Relaxed structures: Pnma Ni2Si(101) on Cmcm DyCl3(010)

1 cell of Ni2Si(101) on 1 of DyCl3(010), with [010] along [100]; the film is strained by +2.1% and −1.0% in the plane and −0.7% along its normal. The learned potential PET-MAD placed the film on the substrate, for up to three pairs of terminations. DFT then relaxed up to 6 Å on each side of the interface, with the rest of the substrate held and the rest of the film rigid, and the same atoms of each slab alone.

The interface (24 Cl, 8 Dy, 24 Ni and 12 Si atoms), relaxed in r2SCAN+rVV10:
68
Lattice="3.7769 0 0 0 8.4633 0 0 0 48" pbc="T T F"
Cl 1.888 2.116 6.819
Cl 0 4.809 7.551
Cl 0 7.885 7.55
Dy 0 2.116 8.664
Dy 1.887 6.348 8.884
Cl 1.889 0.564 9.973
Cl 1.889 3.667 9.974
Cl 0 6.349 10.73
Cl 0 2.116 12.738
Cl 1.888 4.795 13.466
Cl 1.888 7.9 13.466
Dy 1.888 2.116 14.593
Dy 0 6.348 14.755
Cl 0 0.564 15.882
Cl 0 3.668 15.882
Cl 1.888 6.348 16.61
Cl 1.888 2.116 18.637
Cl 0 4.795 19.366
Cl 0 7.9 19.366
Dy 0 2.116 20.493
Dy 1.888 6.348 20.654
Cl 1.888 0.564 21.781
Cl 1.888 3.668 21.781
Cl 0 6.348 22.509
Cl 0.013 2.094 24.468
Cl 1.9 4.757 25.184
Cl 1.9 7.872 25.17
Dy 1.901 2.085 26.33
Dy 0.013 6.318 26.429
Cl 0.013 0.511 27.576
Cl 0.013 3.641 27.612
Cl 1.902 6.306 28.305
Ni 1.915 6.442 30.582
Si 0.029 1.729 30.852
Ni 0.028 4.842 31.034
Ni 1.917 2.943 31.07
Ni 1.917 0.49 31.286
Si 0.027 7.348 31.383
Si 1.916 4.854 32.299
Ni 0.029 3.105 32.739
Ni 1.916 7.106 32.948
Ni 0.028 0.512 33.025
Si 1.917 1.829 33.24
Ni 0.028 5.449 33.566
Ni 1.917 3.807 34.404
Si 0.028 7.414 34.682
Ni 1.916 0.264 34.908
Ni 0.029 2.146 34.994
Ni 1.917 6.179 35.285
Si 0.028 4.418 35.589
Si 1.917 2.033 36.364
Ni 0.027 0.298 36.664
Ni 1.916 4.326 36.971
Ni 0.028 6.183 37.029
Si 1.917 7.505 37.21
Ni 0.029 2.664 37.526
Ni 1.918 0.969 38.392
Si 0.029 4.628 38.761
Ni 1.917 5.952 38.9
Ni 0.031 7.779 38.938
Ni 1.916 3.314 39.171
Si 0.03 1.632 39.612
Si 1.917 7.569 40.574
Ni 0.029 6.018 40.68
Ni 1.918 1.627 40.927
Ni 0.028 3.501 40.895
Si 1.917 4.727 41.06
Ni 0.028 0.082 41.272

The strained slab of Pnma Ni2Si(101) alone (24 Ni and 12 Si atoms), relaxed in r2SCAN+rVV10:
36
Lattice="3.7769 0 0 0 8.4633 0 0 0 24" pbc="T T F"
Ni 1.919 6.423 6.656
Si 0.03 1.751 6.848
Ni 0.03 4.851 7.034
Ni 1.919 2.969 7.059
Ni 1.919 0.493 7.285
Si 0.03 7.358 7.346
Si 1.919 4.874 8.317
Ni 0.03 3.127 8.75
Ni 0.03 0.526 9.019
Ni 1.919 7.154 9.004
Si 1.919 1.847 9.227
Ni 0.03 5.478 9.58
Ni 1.919 3.821 10.419
Si 0.03 7.448 10.696
Ni 1.918 0.303 10.926
Ni 0.03 2.166 11.003
Ni 1.919 6.201 11.3
Si 0.03 4.444 11.601
Si 1.919 2.066 12.381
Ni 0.029 0.331 12.68
Ni 1.918 4.359 12.988
Ni 0.03 6.216 13.045
Si 1.919 7.538 13.226
Ni 0.03 2.697 13.543
Ni 1.92 1.002 14.408
Si 0.031 4.661 14.777
Ni 1.919 5.985 14.916
Ni 0.033 7.812 14.954
Ni 1.918 3.347 15.187
Si 0.032 1.665 15.629
Si 1.919 7.602 16.59
Ni 0.03 6.051 16.696
Ni 1.92 1.66 16.943
Ni 0.029 3.534 16.911
Si 1.918 4.76 17.076
Ni 0.029 0.115 17.288

The interface (24 Cl, 8 Dy, 24 Ni and 12 Si atoms), relaxed in r2SCAN+rVV10:
68
Lattice="3.7769 0 0 0 8.4633 0 0 0 48" pbc="T T F"
Cl 1.888 2.116 6.785
Cl 0 4.809 7.517
Cl 0 7.885 7.516
Dy 0 2.116 8.63
Dy 1.887 6.348 8.849
Cl 1.889 0.564 9.939
Cl 1.889 3.667 9.94
Cl 0 6.349 10.696
Cl 0 2.116 12.704
Cl 1.888 4.795 13.432
Cl 1.888 7.9 13.432
Dy 1.888 2.116 14.559
Dy 0 6.348 14.72
Cl 0 0.564 15.847
Cl 0 3.668 15.847
Cl 1.888 6.348 16.576
Cl 1.888 2.116 18.603
Cl 0 4.795 19.332
Cl 0 7.9 19.332
Dy 0 2.116 20.459
Dy 1.888 6.348 20.62
Cl 1.888 0.564 21.747
Cl 1.888 3.668 21.747
Cl 0 6.348 22.475
Cl 3.762 2.032 24.376
Cl 1.875 4.729 25.114
Cl 1.875 7.815 25.156
Dy 1.873 2.028 26.231
Dy 3.762 6.253 26.424
Cl 3.76 0.485 27.519
Cl 3.76 3.602 27.469
Cl 1.873 6.215 28.326
Si 1.824 3.127 30.468
Ni 3.708 1.579 30.656
Ni 1.823 5.409 30.88
Ni 3.71 7.496 30.894
Si 1.821 0.268 30.958
Ni 3.712 3.777 31.545
Si 3.711 5.844 32.357
Ni 1.82 2.074 32.468
Ni 1.821 7.158 32.689
Ni 3.709 0.504 32.897
Ni 1.823 4.548 33.213
Si 3.709 2.765 33.565
Si 1.821 0.329 34.265
Ni 3.71 7.031 34.453
Ni 1.821 2.652 34.92
Ni 3.71 4.525 34.959
Si 1.821 5.86 35.136
Ni 3.709 0.981 35.441
Ni 1.822 7.817 36.349
Si 3.708 2.967 36.663
Ni 1.82 4.289 36.834
Ni 3.708 6.171 36.85
Ni 1.818 1.742 37.211
Si 3.711 8.455 37.506
Si 1.82 6.109 38.214
Ni 3.708 4.368 38.538
Ni 1.821 8.393 38.861
Ni 3.708 1.742 38.958
Si 1.821 3.054 39.258
Ni 3.709 6.786 39.343
Ni 1.823 5.054 40.266
Si 3.711 0.203 40.773
Ni 1.823 1.438 40.796
Ni 3.714 3.393 40.782
Ni 1.822 7.309 41.073
Si 3.711 5.685 41.349

The strained slab of Pnma Ni2Si(101) alone (24 Ni and 12 Si atoms), relaxed in r2SCAN+rVV10:
36
Lattice="3.7769 0 0 0 8.4633 0 0 0 24" pbc="T T F"
Si 1.817 3.191 6.537
Ni 3.706 1.6 6.748
Si 1.817 0.264 6.965
Ni 3.706 7.504 6.988
Ni 1.817 5.438 7.063
Ni 3.706 3.805 7.632
Ni 1.817 2.081 8.527
Si 3.706 5.868 8.481
Ni 1.817 7.214 8.781
Ni 3.706 0.523 8.998
Ni 1.817 4.553 9.353
Si 3.706 2.791 9.644
Si 1.817 0.353 10.37
Ni 3.706 7.043 10.558
Ni 1.818 2.65 11.015
Ni 3.706 4.528 11.075
Si 1.817 5.87 11.252
Ni 3.706 0.991 11.55
Ni 1.819 7.827 12.454
Si 3.705 2.977 12.769
Ni 1.817 4.299 12.939
Ni 3.705 6.181 12.955
Ni 1.815 1.752 13.316
Si 3.707 0.002 13.611
Si 1.817 6.12 14.319
Ni 3.705 4.378 14.643
Ni 1.818 8.403 14.966
Ni 3.704 1.752 15.063
Si 1.818 3.064 15.363
Ni 3.706 6.797 15.448
Ni 1.819 5.065 16.371
Si 3.708 0.213 16.879
Ni 1.819 1.448 16.901
Ni 3.711 3.403 16.887
Ni 1.819 7.32 17.178
Si 3.708 5.695 17.454

The interface (24 Cl, 8 Dy, 24 Ni and 12 Si atoms), relaxed in r2SCAN+rVV10:
68
Lattice="3.7769 0 0 0 8.4633 0 0 0 48" pbc="T T F"
Cl 1.888 2.116 6.631
Cl 0 4.809 7.364
Cl 0 7.885 7.362
Dy 0 2.116 8.476
Dy 1.887 6.348 8.696
Cl 1.889 0.564 9.786
Cl 1.889 3.667 9.786
Cl 0 6.349 10.542
Cl 0 2.116 12.55
Cl 1.888 4.795 13.279
Cl 1.888 7.9 13.279
Dy 1.888 2.116 14.406
Dy 0 6.348 14.567
Cl 0 0.564 15.694
Cl 0 3.668 15.694
Cl 1.888 6.348 16.422
Cl 1.888 2.116 18.449
Cl 0 4.795 19.178
Cl 0 7.9 19.178
Dy 0 2.116 20.305
Dy 1.888 6.348 20.466
Cl 1.888 0.564 21.593
Cl 1.888 3.668 21.593
Cl 0 6.348 22.322
Cl 3.763 2.085 24.279
Cl 1.876 4.768 24.98
Cl 1.876 7.868 24.995
Dy 1.874 2.077 26.138
Dy 3.764 6.312 26.25
Cl 3.762 0.51 27.394
Cl 3.761 3.673 27.377
Cl 1.874 6.28 28.153
Si 1.853 2.439 30.315
Ni 3.742 3.715 30.416
Ni 1.857 6.034 30.46
Ni 3.741 1.249 30.761
Si 1.853 8.235 30.978
Si 3.744 5.605 31.712
Ni 1.853 4.015 32.035
Ni 3.741 7.883 32.294
Ni 1.853 1.447 32.52
Si 3.741 2.749 32.629
Ni 1.854 6.322 32.934
Ni 3.741 4.684 33.82
Si 1.853 8.271 34.099
Ni 3.741 1.135 34.284
Ni 1.853 3.062 34.38
Ni 3.742 7.045 34.66
Si 1.852 5.313 34.992
Si 3.741 2.938 35.738
Ni 1.853 1.197 36.048
Ni 3.74 5.216 36.366
Ni 1.853 7.074 36.408
Si 3.742 8.407 36.579
Ni 1.852 3.551 36.945
Ni 3.74 1.897 37.782
Si 1.85 5.53 38.145
Ni 1.85 0.229 38.28
Ni 3.738 6.864 38.305
Ni 3.738 4.239 38.603
Si 1.852 2.501 39.069
Si 3.739 0.335 39.633
Ni 1.848 6.923 40.066
Ni 1.848 4.394 40.292
Ni 3.739 2.552 40.385
Si 3.738 5.614 40.518
Ni 1.85 0.868 40.781
Ni 3.735 7.666 41.456

The strained slab of Pnma Ni2Si(101) alone (24 Ni and 12 Si atoms), relaxed in r2SCAN+rVV10:
36
Lattice="3.7769 0 0 0 8.4633 0 0 0 25.6" pbc="T T F"
Si 1.851 2.567 7.133
Ni 3.739 3.813 7.347
Ni 1.851 6.126 7.512
Ni 3.739 1.346 7.61
Si 1.851 8.339 7.692
Si 3.739 5.668 8.682
Ni 1.851 4.066 8.964
Ni 3.739 7.934 9.144
Ni 1.851 1.467 9.342
Si 3.739 2.78 9.517
Ni 1.851 6.346 9.973
Ni 3.739 4.692 10.76
Si 1.851 8.346 10.98
Ni 3.739 1.185 11.168
Ni 1.851 3.054 11.272
Ni 3.74 7.098 11.574
Si 1.85 5.297 11.952
Si 3.739 2.974 12.651
Ni 1.851 1.233 12.961
Ni 3.738 5.253 13.279
Ni 1.851 7.111 13.321
Si 3.74 8.444 13.492
Ni 1.85 3.587 13.858
Ni 3.739 1.934 14.695
Si 1.848 5.566 15.058
Ni 1.848 0.266 15.193
Ni 3.736 6.9 15.218
Ni 3.736 4.276 15.516
Si 1.85 2.537 15.982
Si 3.737 0.372 16.546
Ni 1.846 6.96 16.978
Ni 1.846 4.431 17.204
Ni 3.737 2.588 17.297
Si 3.736 5.651 17.431
Ni 1.848 0.905 17.694
Ni 3.733 7.702 18.368
